Relaxed structures: Zn(0001) on TaN-ended Ta2N(10−11) (ε-Fe2N structure)

The metal film is strained to fit the substrate, and the learned potential PET-MAD placed it. DFT then relaxed the substrate's upper half and the film's two nearest planes, with the rest of the film rigid.

The substrate's slab alone (18 N and 36 Ta atoms), relaxed in r2SCAN+rVV10:
54
Lattice="1.9307 4.9132 0 -12.5026 4.9132 0 0 0 29.5896" pbc="T T F"
Ta -0.209 1.63 5.5
Ta -5.495 6.543 5.5
Ta -2.83 2.124 5.998
Ta -8.116 7.037 5.998
Ta -5.138 3.947 6.497
Ta -10.424 8.86 6.497
N -10.296 4.065 6.634
N -3.08 4.065 6.634
Ta -8.202 4.128 6.986
Ta -0.985 4.128 6.986
N -6.705 2.659 7.172
N 0.511 2.659 7.172
Ta -10.539 6.01 7.468
Ta -3.323 6.01 7.468
N -8.396 6.125 7.834
N -1.179 6.125 7.834
Ta -0.962 1.324 8.128
Ta -6.248 6.237 8.128
Ta -3.303 3.172 8.697
Ta -8.588 8.086 8.697
Ta -6.253 3.393 9.16
Ta 0.963 3.393 9.16
Ta -8.595 5.267 9.782
Ta -1.378 5.267 9.782
N -1.171 0.46 10.05
N -6.457 5.373 10.05
Ta -11.521 5.483 10.294
Ta -4.304 5.483 10.294
N -10.052 3.951 10.628
N -2.835 3.951 10.628
Ta -1.385 2.418 10.946
Ta -6.67 7.331 10.946
N 0.745 2.496 11.16
N -4.541 7.409 11.16
Ta -4.337 2.642 11.402
Ta -9.623 7.555 11.402
Ta -6.62 4.455 11.96
Ta 0.597 4.455 11.96
Ta -9.734 4.741 12.601
Ta -2.517 4.741 12.601
Ta 0.536 1.647 13.154
Ta -4.749 6.56 13.154
N -9.833 6.674 13.43
N -2.616 6.674 13.43
Ta -2.412 1.762 13.544
Ta -7.698 6.675 13.544
N -6.145 5.206 14.004
N 1.072 5.206 14.004
Ta -4.651 3.685 14.09
Ta -9.937 8.598 14.09
Ta -7.774 3.898 14.406
Ta -0.558 3.898 14.406
N -2.6 3.581 14.55
N -7.886 8.494 14.55

The strained film alone (48 Zn atoms), relaxed in r2SCAN+rVV10:
48
Lattice="1.9307 4.9132 0 -12.5026 4.9132 0 0 0 29.5896" pbc="T T F"
Zn -0.328 0.905 16.729
Zn -4.495 2.542 16.729
Zn -1.929 2.952 16.729
Zn 0.638 3.361 16.729
Zn -8.663 4.18 16.729
Zn -6.096 4.59 16.729
Zn -3.53 4.999 16.729
Zn -0.963 5.409 16.729
Zn -10.264 6.227 16.729
Zn -7.697 6.637 16.729
Zn -5.131 7.046 16.729
Zn -9.298 8.684 16.729
Zn -1.721 1.451 19.08
Zn -5.889 3.088 19.08
Zn -3.322 3.498 19.08
Zn -0.756 3.907 19.08
Zn -10.056 4.726 19.08
Zn -7.49 5.136 19.08
Zn -4.923 5.545 19.08
Zn -2.357 5.954 19.08
Zn -11.657 6.773 19.08
Zn -9.091 7.183 19.08
Zn -6.524 7.592 19.08
Zn -10.692 9.23 19.08
Zn -0.33 0.907 21.394
Zn -4.498 2.544 21.394
Zn -1.931 2.954 21.394
Zn 0.635 3.363 21.394
Zn -8.665 4.182 21.394
Zn -6.099 4.592 21.394
Zn -3.532 5.001 21.394
Zn -0.966 5.41 21.394
Zn -10.266 6.229 21.394
Zn -7.7 6.639 21.394
Zn -5.133 7.048 21.394
Zn -9.301 8.686 21.394
Zn -1.719 1.452 23.764
Zn -5.887 3.09 23.764
Zn -3.321 3.5 23.764
Zn -0.754 3.909 23.764
Zn -10.054 4.728 23.764
Zn -7.488 5.137 23.764
Zn -4.922 5.547 23.764
Zn -2.355 5.956 23.764
Zn -11.656 6.775 23.764
Zn -9.089 7.184 23.764
Zn -6.523 7.594 23.764
Zn -10.69 9.232 23.764
